Relaxed structures from a DFT study of Rh(CH3)F5 adsorbed on Rh(111)

They can include metastable forms and reference structures, such as a clean host or a free molecule. Learned potentials proposed many of the starting structures, and made any amorphous part.

A slab (CF5H3Rh65), relaxed in rev-vdW-DF2 with the first 32 atoms held:
74
Lattice="10.7803 0 0 -5.3901 9.336 0 0 0 25" pbc="T T F"
Rh 0 1.556 6
Rh 2.695 1.556 6
Rh 5.39 1.556 6
Rh 8.085 1.556 6
Rh -1.347 3.89 6
Rh 1.347 3.89 6
Rh 4.043 3.89 6
Rh 6.738 3.89 6
Rh -2.695 6.224 6
Rh 0 6.224 6
Rh 2.695 6.224 6
Rh 5.39 6.224 6
Rh -4.043 8.558 6
Rh -1.348 8.558 6
Rh 1.348 8.558 6
Rh 4.043 8.558 6
Rh 1.347 0.778 8.2
Rh 4.043 0.778 8.2
Rh 6.738 0.778 8.2
Rh 9.433 0.778 8.2
Rh 0 3.112 8.2
Rh 2.695 3.112 8.2
Rh 5.39 3.112 8.2
Rh 8.085 3.112 8.2
Rh -1.347 5.446 8.2
Rh 1.347 5.446 8.2
Rh 4.043 5.446 8.2
Rh 6.738 5.446 8.2
Rh -2.695 7.78 8.2
Rh 0 7.78 8.2
Rh 2.695 7.78 8.2
Rh 5.39 7.78 8.2
Rh 10.775 0.005 10.342
Rh 5.385 4.668 10.325
Rh 1.343 2.34 10.358
Rh 4.035 2.333 10.353
Rh 6.735 2.331 10.352
Rh 9.427 2.341 10.359
Rh -0.005 4.671 10.369
Rh 2.699 4.671 10.399
Rh 8.071 4.67 10.398
Rh -1.372 6.98 10.409
Rh 1.362 6.979 10.408
Rh 4.039 7.004 10.371
Rh 6.731 7.004 10.371
Rh -2.717 9.321 10.385
Rh -0.005 9.318 10.355
Rh 2.707 9.321 10.386
Rh 5.383 1.52 12.504
Rh -0.009 1.608 12.509
Rh 2.699 1.563 12.515
Rh 8.066 1.568 12.519
Rh -1.349 3.891 12.533
Rh 1.334 3.891 12.531
Rh 4.036 3.88 12.51
Rh 6.732 3.881 12.512
Rh 5.382 6.206 12.474
Rh -4.041 8.605 12.531
Rh -1.353 8.565 12.529
Rh 1.334 8.565 12.534
Rh 4.017 8.607 12.528
Rh -0.008 6.225 12.551
Rh -2.707 6.225 12.655
Rh 2.691 6.228 12.653
F 5.378 8.469 14.156
F 5.387 4.119 14.277
F -3.376 6.1 14.809
F 3.364 6.097 14.812
Rh 5.384 6.091 15.084
F 5.388 7.486 16.35
H 4.464 4.155 16.537
H 6.296 4.174 16.562
C 5.374 4.757 16.637
H 5.356 5.437 17.494

A slab (CF5H3Rh65, net moment 1 μB), relaxed in rev-vdW-DF2 with the first 32 atoms held:
74
Lattice="10.7803 0 0 -5.3901 9.336 0 0 0 25" pbc="T T F"
Rh 0 1.556 6
Rh 2.695 1.556 6
Rh 5.39 1.556 6
Rh 8.085 1.556 6
Rh -1.347 3.89 6
Rh 1.347 3.89 6
Rh 4.043 3.89 6
Rh 6.738 3.89 6
Rh -2.695 6.224 6
Rh 0 6.224 6
Rh 2.695 6.224 6
Rh 5.39 6.224 6
Rh -4.043 8.558 6
Rh -1.348 8.558 6
Rh 1.348 8.558 6
Rh 4.043 8.558 6
Rh 1.347 0.778 8.2
Rh 4.043 0.778 8.2
Rh 6.738 0.778 8.2
Rh 9.433 0.778 8.2
Rh 0 3.112 8.2
Rh 2.695 3.112 8.2
Rh 5.39 3.112 8.2
Rh 8.085 3.112 8.2
Rh -1.347 5.446 8.2
Rh 1.347 5.446 8.2
Rh 4.043 5.446 8.2
Rh 6.738 5.446 8.2
Rh -2.695 7.78 8.2
Rh 0 7.78 8.2
Rh 2.695 7.78 8.2
Rh 5.39 7.78 8.2
Rh 0.003 0 10.357
Rh 8.075 0.001 10.356
Rh -1.353 2.345 10.358
Rh 1.343 2.338 10.359
Rh 4.037 2.336 10.361
Rh 6.732 2.339 10.358
Rh -2.698 4.685 10.378
Rh -0.008 4.687 10.383
Rh 2.688 4.672 10.362
Rh 5.386 4.672 10.362
Rh -4.035 7.001 10.378
Rh -1.357 7.004 10.412
Rh 1.329 7.002 10.376
Rh 4.038 7.004 10.359
Rh -2.689 9.329 10.382
Rh -0.015 9.33 10.374
Rh -0.012 1.56 12.524
Rh 2.679 1.578 12.523
Rh 5.391 1.574 12.52
Rh 8.081 1.559 12.524
Rh -1.351 3.864 12.522
Rh 1.351 3.878 12.524
Rh 4.037 3.893 12.527
Rh 6.722 3.877 12.522
Rh 2.707 6.228 12.521
Rh 5.359 6.229 12.522
Rh -4.081 8.583 12.524
Rh 1.37 8.578 12.516
Rh 4.034 8.569 12.523
Rh -2.731 6.214 12.554
Rh 0.023 6.211 12.576
Rh -1.355 8.594 12.572
F -2.842 6.183 14.542
F 0.143 6.313 14.66
F -1.218 8.686 14.655
Rh -1.25 7.093 15.872
H 0.922 8.373 16.275
F -1.192 5.544 16.911
F -2.558 7.929 16.908
C 0.212 7.929 16.985
H 0.657 7.116 17.569
H -0.274 8.682 17.616

A slab (CF5H3Rh65, net moment 1 μB), relaxed in rev-vdW-DF2 with the first 32 atoms held:
74
Lattice="10.7803 0 0 -5.3901 9.336 0 0 0 25" pbc="T T F"
Rh 0 1.556 6
Rh 2.695 1.556 6
Rh 5.39 1.556 6
Rh 8.085 1.556 6
Rh -1.347 3.89 6
Rh 1.347 3.89 6
Rh 4.043 3.89 6
Rh 6.738 3.89 6
Rh -2.695 6.224 6
Rh 0 6.224 6
Rh 2.695 6.224 6
Rh 5.39 6.224 6
Rh -4.043 8.558 6
Rh -1.348 8.558 6
Rh 1.348 8.558 6
Rh 4.043 8.558 6
Rh 1.347 0.778 8.2
Rh 4.043 0.778 8.2
Rh 6.738 0.778 8.2
Rh 9.433 0.778 8.2
Rh 0 3.112 8.2
Rh 2.695 3.112 8.2
Rh 5.39 3.112 8.2
Rh 8.085 3.112 8.2
Rh -1.347 5.446 8.2
Rh 1.347 5.446 8.2
Rh 4.043 5.446 8.2
Rh 6.738 5.446 8.2
Rh -2.695 7.78 8.2
Rh 0 7.78 8.2
Rh 2.695 7.78 8.2
Rh 5.39 7.78 8.2
Rh 2.685 0.001 10.356
Rh 5.393 0 10.357
Rh 1.342 2.339 10.358
Rh 4.038 2.345 10.358
Rh 6.734 2.338 10.359
Rh 9.427 2.336 10.361
Rh -0.004 4.672 10.362
Rh 2.692 4.685 10.378
Rh 5.382 4.687 10.383
Rh 8.078 4.672 10.362
Rh -1.352 7.004 10.359
Rh 1.355 7.001 10.378
Rh 4.033 7.004 10.412
Rh 6.719 7.002 10.376
Rh 2.701 9.329 10.382
Rh 5.376 9.33 10.374
Rh 0.001 1.574 12.52
Rh 2.691 1.559 12.524
Rh 5.378 1.56 12.524
Rh 8.069 1.577 12.524
Rh -1.354 3.893 12.527
Rh 1.332 3.877 12.522
Rh 4.039 3.864 12.522
Rh 6.741 3.878 12.524
Rh -2.683 6.228 12.521
Rh -0.031 6.229 12.522
Rh -4.02 8.578 12.516
Rh -1.356 8.569 12.523
Rh 1.309 8.583 12.525
Rh 2.66 6.214 12.554
Rh 5.413 6.211 12.576
Rh 4.035 8.594 12.572
F 2.549 6.183 14.542
F 5.533 6.312 14.66
F 4.172 8.686 14.656
Rh 4.14 7.092 15.872
H -4.484 8.398 16.275
F 4.199 5.543 16.91
F 2.834 7.928 16.909
C 5.604 7.926 16.985
H 6.07 7.107 17.543
H 5.115 8.655 17.64

A slab (CF5H3Rh65, net moment 0.8 μB), relaxed in rev-vdW-DF2 with the first 32 atoms held:
74
Lattice="10.7803 0 0 -5.3901 9.336 0 0 0 25" pbc="T T F"
Rh 0 1.556 6
Rh 2.695 1.556 6
Rh 5.39 1.556 6
Rh 8.085 1.556 6
Rh -1.347 3.89 6
Rh 1.347 3.89 6
Rh 4.043 3.89 6
Rh 6.738 3.89 6
Rh -2.695 6.224 6
Rh 0 6.224 6
Rh 2.695 6.224 6
Rh 5.39 6.224 6
Rh -4.043 8.558 6
Rh -1.348 8.558 6
Rh 1.348 8.558 6
Rh 4.043 8.558 6
Rh 1.347 0.778 8.2
Rh 4.043 0.778 8.2
Rh 6.738 0.778 8.2
Rh 9.433 0.778 8.2
Rh 0 3.112 8.2
Rh 2.695 3.112 8.2
Rh 5.39 3.112 8.2
Rh 8.085 3.112 8.2
Rh -1.347 5.446 8.2
Rh 1.347 5.446 8.2
Rh 4.043 5.446 8.2
Rh 6.738 5.446 8.2
Rh -2.695 7.78 8.2
Rh 0 7.78 8.2
Rh 2.695 7.78 8.2
Rh 5.39 7.78 8.2
Rh 2.687 0.003 10.361
Rh 5.386 0.003 10.36
Rh 8.085 0.022 10.399
Rh 10.769 0.009 10.398
Rh -1.345 2.332 10.374
Rh 1.336 2.33 10.374
Rh 4.036 2.335 10.357
Rh 6.738 2.334 10.354
Rh -0.025 4.659 10.391
Rh 2.691 4.673 10.354
Rh 5.408 4.66 10.389
Rh 8.081 4.669 10.355
Rh -4.048 7.011 10.359
Rh -1.354 7.005 10.361
Rh 1.344 7.008 10.357
Rh 4.04 7.019 10.376
Rh 5.355 1.55 12.523
Rh 8.057 1.529 12.534
Rh 2.708 1.563 12.523
Rh -1.329 3.929 12.536
Rh 1.359 3.908 12.522
Rh 4.025 3.896 12.526
Rh 6.692 3.912 12.536
Rh 0.001 6.234 12.525
Rh 2.683 6.217 12.519
Rh 5.383 6.225 12.523
Rh -2.701 6.252 12.522
Rh -4.027 8.547 12.524
Rh 1.315 8.549 12.525
Rh -1.353 8.559 12.526
Rh 0.035 1.561 12.578
Rh 4.027 8.548 12.567
F 8.015 3.118 14.117
F 3.855 8.67 14.628
F 0.133 1.55 14.674
Rh 9.145 1.145 15.543
F 7.443 0.691 16.199
F -1.552 2.763 16.476
H -5.192 9.011 16.543
C 10.109 0.147 17.013
H 3.992 8.762 17.401
H -0.403 0.924 17.736

A slab (CF5H3Rh65), relaxed in rev-vdW-DF2 with the first 32 atoms held:
74
Lattice="10.7803 0 0 -5.3901 9.336 0 0 0 25" pbc="T T F"
Rh 0 1.556 6
Rh 2.695 1.556 6
Rh 5.39 1.556 6
Rh 8.085 1.556 6
Rh -1.347 3.89 6
Rh 1.347 3.89 6
Rh 4.043 3.89 6
Rh 6.738 3.89 6
Rh -2.695 6.224 6
Rh 0 6.224 6
Rh 2.695 6.224 6
Rh 5.39 6.224 6
Rh -4.043 8.558 6
Rh -1.348 8.558 6
Rh 1.348 8.558 6
Rh 4.043 8.558 6
Rh 1.347 0.778 8.2
Rh 4.043 0.778 8.2
Rh 6.738 0.778 8.2
Rh 9.433 0.778 8.2
Rh 0 3.112 8.2
Rh 2.695 3.112 8.2
Rh 5.39 3.112 8.2
Rh 8.085 3.112 8.2
Rh -1.347 5.446 8.2
Rh 1.347 5.446 8.2
Rh 4.043 5.446 8.2
Rh 6.738 5.446 8.2
Rh -2.695 7.78 8.2
Rh 0 7.78 8.2
Rh 2.695 7.78 8.2
Rh 5.39 7.78 8.2
Rh 2.687 0.005 10.348
Rh 5.389 0.001 10.341
Rh 8.089 0.004 10.35
Rh 4.034 2.338 10.348
Rh 1.346 6.997 10.35
Rh 10.776 0.004 10.355
Rh 1.358 2.328 10.39
Rh 6.713 2.329 10.384
Rh -1.358 2.362 10.381
Rh -0.03 4.663 10.38
Rh 2.69 4.67 10.355
Rh 5.384 4.675 10.387
Rh 8.054 4.686 10.432
Rh -1.356 7.026 10.384
Rh 4.055 6.995 10.386
Rh 6.728 7.003 10.387
Rh 5.396 1.537 12.512
Rh 8.094 1.525 12.51
Rh -0.017 1.555 12.526
Rh 2.65 1.582 12.545
Rh 1.34 3.905 12.526
Rh 3.996 3.91 12.51
Rh 0.032 6.231 12.51
Rh 2.677 6.227 12.524
Rh 1.375 8.542 12.51
Rh -4.083 8.588 12.51
Rh -1.328 8.563 12.512
Rh 4.031 8.572 12.524
Rh 6.688 3.816 12.555
Rh -1.337 3.884 12.605
Rh 5.367 6.237 12.597
Rh -2.655 6.303 12.555
F 4.022 0.789 14.117
F 6.384 3.365 14.678
F -1.671 4.077 14.707
F 5.627 6.09 14.707
F -2.415 6.793 14.678
Rh 7.368 5.083 14.807
C 7.349 5.106 16.853
H 6.549 5.795 17.147
H 7.151 4.07 17.154
H -2.435 5.449 17.155
